Relaxed structures from a DFT study of the aqueous oxidation of the Si-Sn bond of SiF3-SnH3 (a cluster model of SiGeSn) by HO2⁻; 3 further explicit waters, multistep oxidation

They can include metastable forms and fragments. Learned potentials proposed many of the starting structures.

The reactants' complex (3 F, 10 H, 5 O, 1 Si and 1 Sn atoms, charge -1, singlet), relaxed in B3LYP-D4 in a continuum of water:
20
pbc="F F F"
F -1.326 1.188 2.87
Si -1.611 0.92 1.307
F -3.147 1.385 1.124
F -1.701 -0.68 1.193
Sn -0.05 2.215 -0.276
O 1.931 -0.664 -1.267
O 0.714 -0.698 -0.46
O 1.527 -0.399 2.038
O -1.268 -0.993 -2.184
O 0.446 -3.293 0.074
H 1.59 2.037 0.149
H -0.389 1.835 -1.899
H -0.507 3.853 0.009
H -1.52 -0.096 -2.447
H 1.239 -0.517 1.082
H 1.858 0.509 2.077
H -0.114 -3.643 -0.633
H -0.509 -0.856 -1.54
H 0.543 -2.318 -0.14
H 2.295 0.218 -1.075

The products' complex (3 F, 10 H, 5 O, 1 Si and 1 Sn atoms, charge -1, singlet), relaxed in B3LYP-D4 in a continuum of water:
20
pbc="F F F"
F -2.014 1.162 1.118
Si -1.367 -0.399 0.704
F -0.822 -1.963 0.335
F -1.866 -0.935 2.179
Sn 0.672 2.173 0.934
O 0.163 0.219 0.575
O 1.433 -0.485 -1.764
O -1.037 -1.028 -3.018
O -2.42 -0.489 -0.601
O 2.162 -1.358 1.665
H 0.261 2.488 2.556
H -0.151 3.099 -0.233
H 2.356 2.08 0.667
H -0.126 -0.876 -2.681
H 2.909 -0.745 1.725
H -1.594 -0.873 -2.226
H -2.964 0.305 -0.711
H 1.957 -1.282 -1.596
H 1.437 -0.819 1.269
H 1.011 -0.274 -0.895

An intermediate (3 F, 10 H, 5 O, 1 Si and 1 Sn atoms, charge -1, singlet), relaxed in B3LYP-D4 in a continuum of water:
20
pbc="F F F"
F 1.703 -2.182 0.766
Si 0.49 -0.982 0.801
F -0.745 0.282 0.939
F 1.547 0.062 1.525
Sn -1.071 -2.492 2.201
O 0.019 2.754 -1.216
O -0.054 2.793 0.223
O 2.154 1.213 -1.712
O -1.471 0.589 -2.133
O 0.478 -0.882 -0.863
H -0.543 -4.128 2.357
H -1.27 -1.918 3.818
H -2.67 -2.576 1.557
H -0.359 1.883 0.464
H 0.884 2.28 -1.391
H -1.091 1.448 -1.836
H -0.278 -0.386 -1.264
H -2.338 0.537 -1.704
H 2.901 1.326 -1.103
H 1.716 0.378 -1.429

An intermediate (3 F, 10 H, 5 O, 1 Si and 1 Sn atoms, charge -1, singlet), relaxed in B3LYP-D4 in a continuum of water:
20
pbc="F F F"
F 0.4 -2.541 -2.317
Si -0.465 -1.496 -1.282
F -1.884 -2.231 -1.672
F -0.231 -0.244 -2.323
Sn 1.155 -2.205 0.629
O -2.304 0.392 -0.523
O -1.21 -0.468 -0.055
O -0.854 2.628 -1.08
O 1.466 1.964 0.26
O -0.258 0.903 2.117
H 1.737 -3.813 0.395
H 0.525 -2.156 2.232
H 2.556 -1.2 0.644
H -0.646 0.355 1.392
H -1.813 1.232 -0.739
H -1.186 3.414 -0.621
H 0.016 2.431 -0.651
H 1.911 1.206 -0.151
H 0.961 1.573 1.015
H 0.123 0.256 2.73

An intermediate (3 F, 10 H, 5 O, 1 Si and 1 Sn atoms, charge -1, singlet), relaxed in B3LYP-D4 in a continuum of water:
20
pbc="F F F"
F 1.107 -2.883 -1.43
Si -0.282 -2.251 -0.875
F -1.189 -3.192 -1.917
F -0.993 -2.926 0.421
Sn -0.991 0.802 2.441
O -0.712 1.916 -1.331
O 0.432 2.399 -0.608
O 2.323 0.412 -0.714
O -0.83 -0.816 -1.494
O 0.753 -1.315 0.324
H -2.74 1.18 2.362
H -0.549 2.433 1.773
H -0.843 1.397 4.123
H -0.63 0.929 -1.285
H 1.734 1.205 -0.687
H 1.432 -0.651 -0.073
H 3.087 0.635 -0.159
H -1.456 -0.903 -2.229
H 0.101 2.44 0.329
H 0.246 -0.809 1.029

An intermediate (3 F, 10 H, 5 O, 1 Si and 1 Sn atoms, charge -1, singlet), relaxed in B3LYP-D4 in a continuum of water:
20
pbc="F F F"
F -3.612 1.099 2.006
Si -2.164 0.572 1.59
F -1.56 0.007 2.951
F -2.426 -0.683 0.647
Sn 1.127 -2.511 0.664
O 2.549 0.88 -0.174
O 2.291 0.966 1.241
O -1.319 1.732 0.941
O 0.061 1.616 -1.153
O -0.926 -0.62 -2.344
H 0.49 -0.88 1.162
H 0.061 -2.489 -0.802
H 2.453 -1.694 -0.293
H 1.501 0.372 1.348
H -0.276 0.825 -1.649
H -0.736 1.669 0.075
H 0.978 1.374 -0.885
H -0.543 -1.325 -1.771
H -0.576 -0.806 -3.229
H 2.627 -0.103 -0.327

An intermediate (3 F, 10 H, 5 O, 1 Si and 1 Sn atoms, charge -1, singlet), relaxed in B3LYP-D4 in a continuum of water:
20
pbc="F F F"
F -2.182 -2.609 -1.641
Si -1.565 -1.076 -1.36
F -2.41 -0.486 -2.627
F -2.264 -1.082 0.134
Sn 2.841 0.678 -0.583
O -1.097 0.614 -0.896
O -0.426 1.338 -1.948
O -0.173 1.254 1.362
O -0.019 -1.605 -1.584
O -0.997 -0.787 2.667
H 4.118 1.929 -0.61
H 2.335 1.167 1.101
H 3.946 -0.569 0.067
H -1.587 -1.14 1.975
H -0.465 0.478 1.972
H -0.547 1.018 0.415
H -1.574 -0.594 3.424
H 0.704 -0.969 -1.431
H 0.532 1.216 -1.725
H 0.827 1.224 1.287

An intermediate (3 F, 10 H, 5 O, 1 Si and 1 Sn atoms, charge -1, singlet), relaxed in B3LYP-D4 in a continuum of water:
20
pbc="F F F"
F 1.513 3.513 0.299
Si 0.662 2.114 0.501
F -0.494 2.819 1.388
F 1.819 1.394 1.367
Sn 1.306 -2.588 0.071
O -0.337 0.43 0.803
O -0.494 -0.004 2.156
O -2.497 0 -0.42
O 0.457 1.829 -1.081
O -0.5 -0.462 -2.21
H 1.887 -4.194 0.641
H 2.831 -1.786 0.588
H 0.55 -2.265 1.699
H -0.075 -0.909 2.101
H -1.274 0.306 0.364
H -3.027 0.797 -0.585
H -0.381 -0.572 -3.167
H -0.017 -1.212 -1.79
H -2.033 -0.194 -1.267
H 0.103 0.985 -1.458

An intermediate (3 F, 10 H, 5 O, 1 Si and 1 Sn atoms, charge -1, singlet), relaxed in B3LYP-D4 in a continuum of water:
20
pbc="F F F"
F 2.501 -0.687 1.367
Si 1.911 -1.102 -0.145
F 3.43 -1.366 -0.681
F 1.298 -1.422 -1.657
Sn -2.4 -0.67 0.475
O 0.108 -3.123 -0.08
O 1.051 -2.321 0.656
O 0.443 1.742 1.749
O 1.286 0.501 -0.279
O -0.32 1.222 -2.092
H -4.14 -0.476 0.875
H -2.539 0.541 -0.868
H -1.946 0.637 1.645
H -0.732 -2.603 0.047
H 0.363 2.698 1.597
H -0.484 1.405 1.773
H 1.025 1.045 0.569
H 0.657 0.779 -1.061
H -0.31 2.188 -2.191
H -1.201 1.012 -1.699

An intermediate (3 F, 10 H, 5 O, 1 Si and 1 Sn atoms, charge -1, singlet), relaxed in B3LYP-D4 in a continuum of water:
20
pbc="F F F"
F 0.949 -1.853 2.214
Si -0.099 -1.359 0.981
F -1.444 -1.548 1.992
F -0.271 -2.93 0.377
Sn 1.913 -0.862 -0.676
O -0.006 0.378 1.342
O -1 0.974 2.266
O 0.525 2.562 -0.178
O -1.439 -0.905 -0.427
O -1.285 1.327 -1.785
H 1.501 -0.43 -2.311
H 2.948 -2.246 -0.911
H 3.057 0.376 -0.243
H -1.54 0.194 2.507
H 0.428 1.779 0.419
H 1.427 2.496 -0.526
H -1.554 -1.613 -1.08
H -1.362 -0.035 -0.941
H -2.121 1.814 -1.732
H -0.628 1.88 -1.289
